Relaxed surfaces of SrMg3SnN4 (Cm)

Miller indices refer to the conventional cell with roughly a = 12.2 Å, b = 3.5 Å, c = 8.6 Å, beta = 134.6°. A slab's termination, or an adsorbate's site, needn't be the most stable one. Unless it was free, the lattice is the bulk crystal's, which may come from another functional.

A (10-1) slab (18 Mg, 24 N, 6 Sn and 6 Sr atoms), relaxed in r2SCAN with the first 20 atoms held:
54
Lattice="6.9056 0 0 0 8.633 0 0 0 28.1941" pbc="T T F"
Sr 1.726 4.287 11.965
Sr 5.179 4.287 11.965
N 0 2.142 12.948
N 3.453 2.142 12.948
Mg 0 7.072 13.36
Mg 3.453 7.072 13.36
Mg 1.726 1.09 13.547
Mg 5.179 1.09 13.547
N 1.726 7.818 14.244
N 5.179 7.818 14.244
N 0 5.13 14.378
N 3.453 5.13 14.378
Sn 0 3.148 14.77
Sn 3.453 3.148 14.77
Mg 1.726 5.955 15.215
Mg 5.179 5.955 15.215
N 1.726 2.24 15.595
N 5.179 2.24 15.595
Sr 0 8.566 16.229
Sr 3.453 8.566 16.229
Sr 0.002 7.941 7.842
N 1.636 6.338 8.649
N 5.27 6.338 8.648
Mg 3.453 5.369 8.993
Mg 1.74 2.588 9.229
Mg 5.166 2.588 9.23
Mg 0 5.239 9.234
N 3.453 3.431 9.833
N 0 3.344 9.886
N 1.698 0.743 10.187
N 5.207 0.743 10.189
Sn 1.756 7.36 10.447
Sn 5.15 7.361 10.445
Mg 0 1.528 11.013
Mg 3.452 1.521 10.984
N 0 6.487 11.345
N 3.453 6.503 11.346
N 1.727 6.51 17.188
N 5.179 6.502 17.207
Mg 1.726 2.793 17.567
Mg 5.179 2.942 17.628
Mg 3.485 5.476 17.855
Mg 6.873 5.476 17.854
N 0.059 3.514 18.448
N 3.394 3.514 18.448
N 5.179 0.762 18.719
N 1.726 0.898 18.688
Sn 1.727 7.54 19.046
Sn 5.179 7.375 19.178
Mg 3.49 1.658 19.26
Mg 6.868 1.658 19.26
N 0.077 6.564 19.817
N 3.377 6.565 19.818
Sr 1.726 4.634 20.23

A (010) slab (18 Mg, 24 N, 6 Sn and 6 Sr atoms), relaxed in r2SCAN with the first 18 atoms held:
54
Lattice="8.5297 0 0 0.0758 8.6327 0 0 0 24.0321" pbc="T T F"
Mg 5.682 1.511 11.153
N 3.657 2.007 11.153
Mg 1.618 3.175 11.153
N 6.717 3.444 11.153
N 2.332 5.073 11.153
Sn 7.126 5.423 11.153
N 5.313 6.445 11.153
Mg 3.319 6.928 11.153
Sr 0.084 8.625 11.153
N 6.559 0.757 12.879
Sn 2.823 1.106 12.879
N 1.01 2.129 12.879
Mg 7.546 2.612 12.879
Sr 4.311 4.308 12.879
Mg 1.455 5.828 12.879
N 7.959 6.324 12.879
Mg 5.921 7.491 12.879
N 2.49 7.761 12.879
Mg 3.358 6.697 7.616
Mg 1.857 3.231 7.722
N 2.086 5.176 7.7
Sn 7.053 5.359 7.69
Mg 5.576 1.812 7.789
N 3.636 2.178 7.844
N 6.837 3.402 7.759
N 5.342 6.423 7.797
Sr 0.167 8.527 8.005
N 6.575 0.782 9.334
Sr 4.329 4.305 9.321
N 2.499 7.739 9.305
Sn 2.896 1.099 9.383
N 1.016 2.039 9.375
Mg 7.622 2.624 9.437
N 7.921 6.384 9.435
Mg 5.925 7.508 9.422
Mg 1.398 5.838 9.452
Mg 5.625 1.521 14.58
N 3.618 2.067 14.597
Mg 1.623 3.191 14.61
Sn 7.199 5.415 14.649
Mg 3.395 6.94 14.595
N 6.726 3.423 14.727
N 2.348 5.098 14.698
N 5.319 6.355 14.657
Sr 0.102 8.622 14.711
Sr 4.394 4.211 16.027
N 1.039 2.106 16.235
Mg 1.349 6.128 16.243
N 7.938 6.494 16.188
N 6.313 0.86 16.332
Sn 2.75 1.042 16.342
Mg 6.16 7.547 16.31
N 2.61 7.719 16.273
Mg 7.585 2.38 16.416

A (10-1) slab (9 Mg, 12 N, 3 Sn and 3 Sr atoms), relaxed in r2SCAN with the first 9 atoms held:
27
Lattice="3.4528 0 0 0 8.633 0 0 0 27.2107" pbc="T T F"
N 1.726 6.496 11.965
Mg 1.726 2.793 12.376
Mg 0 5.444 12.563
N 0 3.539 13.261
N 1.726 0.851 13.395
Sn 1.726 7.502 13.787
Mg 0 1.676 14.231
N 0 6.594 14.612
Sr 1.726 4.287 15.246
N 0 1.702 7.814
Mg 1.726 0.756 7.96
Mg 0 6.655 8.216
N 1.726 7.536 8.818
Sn 0 2.977 9.387
N 0 4.981 9.429
Mg 1.726 5.774 10.068
N 1.726 2.147 10.396
Sr 0 8.618 10.781
N 0 2.139 16.265
Mg 0 7.054 16.641
Mg 1.726 1.109 16.751
N 1.726 7.82 17.637
N 0 5.136 17.743
Sn 0 3.137 18.11
Mg 1.726 5.917 18.479
N 1.726 2.171 18.874
Sr 0 0.243 19.304

A (001) slab (18 Mg, 24 N, 6 Sn and 6 Sr atoms), relaxed in r2SCAN with the first 28 atoms held:
54
Lattice="6.2832 0 0 1.8974 6.6399 0 0 0 33.6826" pbc="T T F"
Mg 3.733 2.524 12.816
Mg 4.681 5.844 12.816
N 4.367 0.548 12.916
N 5.316 3.868 12.916
Sr 6.698 1.677 13.794
Sr 7.647 4.997 13.794
Mg 3.757 0.722 14.919
N 3.101 2.705 14.909
Mg 4.705 4.042 14.919
N 4.05 6.025 14.909
N 5.43 0.244 16.005
N 6.379 3.564 16.005
Sn 2.018 3.014 16.585
Sn 2.966 6.334 16.585
Mg 5.595 1.992 17.171
Mg 6.543 5.312 17.171
N 1.485 1.371 17.811
N 2.434 4.691 17.811
Mg 3.188 0.885 18.911
Mg 4.136 4.205 18.911
N 4.771 2.228 19.01
N 5.72 5.548 19.01
Sr 6.153 0.037 19.888
Sr 7.102 3.357 19.888
N 2.557 1.065 21.003
Mg 4.16 2.402 21.013
N 3.505 4.385 21.003
Mg 5.109 5.722 21.013
Sr 2.329 6.486 8.042
N 2.744 0.92 8.815
Mg 4.193 2.392 8.916
N 3.753 4.387 8.885
Mg 5.289 5.658 9.034
N 5.942 1.819 9.835
N 7.002 5.251 9.897
Sn 1.619 1.369 10.465
Sn 2.588 4.621 10.532
Mg 6.133 3.622 11.025
Mg 5.218 0.316 11.107
N 2.006 3 11.712
N 2.983 6.354 11.699
N 5.874 1.927 22.029
N 6.792 5.218 22.046
Sn 1.493 1.388 22.74
Sn 2.424 4.673 22.664
Mg 5.075 0.379 23.189
Mg 5.983 3.638 23.21
N 1.916 3.089 23.93
N 2.705 6.363 23.868
Mg 4.412 5.934 24.828
N 4.044 0.536 24.923
Mg 3.732 2.518 24.914
N 5.043 4.053 24.97
Sr 7.171 5.129 25.654

A (40-3) slab (12 Mg, 16 N, 4 Sn and 4 Sr atoms), relaxed in r2SCAN with the first 18 atoms held:
36
Lattice="3.4528 0 0 -1.7264 13.6693 0 0 0 24.8942" pbc="T T F"
Mg 0 4.95 10.393
Sn 0 0.782 10.509
N 0 2.787 10.755
Sr 1.726 10.942 10.892
N 0 13.331 11.01
N 0 8.597 11.157
Mg 1.726 7.411 11.398
N 1.726 5.384 11.467
Mg 1.726 3.31 11.807
Mg 0 13.152 13.087
Sn 0 8.985 13.203
N 0 10.99 13.449
Sr 0 5.475 13.586
N 1.726 7.864 13.703
N 1.726 3.13 13.851
Mg 0 1.944 14.091
N 1.726 13.586 14.16
Mg 1.726 11.512 14.501
Sn 1.726 6.188 7.745
Mg 1.726 10.234 7.733
N 0 5.027 8.224
N 1.726 8.143 8.208
N 0 0.584 8.425
Sr 1.726 2.649 8.442
Mg 0 12.972 8.525
N 0 10.851 8.588
Mg 0 8.683 9.144
Mg 1.726 7.932 15.766
Sn 1.726 3.439 15.98
N 1.726 5.495 16.204
N 0 2.29 16.339
Sr 0 13.615 16.297
N 1.726 11.473 16.571
N 0 8.255 16.673
Mg 0 10.293 16.91
Mg 0 6.23 17.001

A (30-2) slab (18 Mg, 24 N, 6 Sn and 6 Sr atoms), relaxed in r2SCAN with the first 23 atoms held:
54
Lattice="3.4528 0 0 0 19.325 0 0 0 26.7299" pbc="T T F"
Mg 0 11.644 11.243
N 1.726 16.969 11.336
Sr 0 0.003 11.401
Mg 0 15.762 11.409
Sn 0 3.532 11.51
N 1.726 2.353 11.85
N 0 5.484 12.034
Mg 0 7.676 11.977
Mg 1.726 5.855 13.148
N 1.726 7.955 13.1
N 0 11.18 13.242
Mg 1.726 9.973 13.314
Sr 1.726 13.539 13.306
Sn 1.726 17.068 13.415
N 0 15.889 13.755
Mg 1.726 1.887 13.882
N 1.726 19.019 13.939
N 0 2.166 15.005
Mg 0 0.066 15.053
N 1.726 5.391 15.147
Mg 0 4.183 15.22
Sr 0 7.75 15.211
Sn 0 11.279 15.321
N 1.726 14.13 7.966
Sn 0 15.172 7.964
Mg 0 19.188 8.187
N 0 17.119 8.345
N 1.726 0.316 9.142
Mg 1.726 2.382 9.358
N 0 3.656 9.42
Mg 1.726 17.456 9.362
Sr 1.726 5.663 9.719
Sn 1.726 9.239 9.717
N 0 8.021 9.816
Mg 1.726 13.311 9.896
N 1.726 11.118 10.278
N 0 13.737 11.004
N 1.726 10.087 15.56
N 0 13.286 15.692
Mg 0 15.529 15.83
Mg 1.726 13.553 16.871
N 1.726 15.75 16.982
Sr 1.726 1.876 17.109
N 0 19.011 17.079
Mg 1.726 17.87 17.166
Sn 1.726 5.373 17.292
N 0 4.188 17.496
Mg 1.726 9.789 17.622
N 1.726 7.375 17.777
N 0 10.001 18.54
Mg 0 7.98 18.663
N 1.726 13.171 18.905
Sr 0 15.034 18.935
Mg 0 11.939 19.071
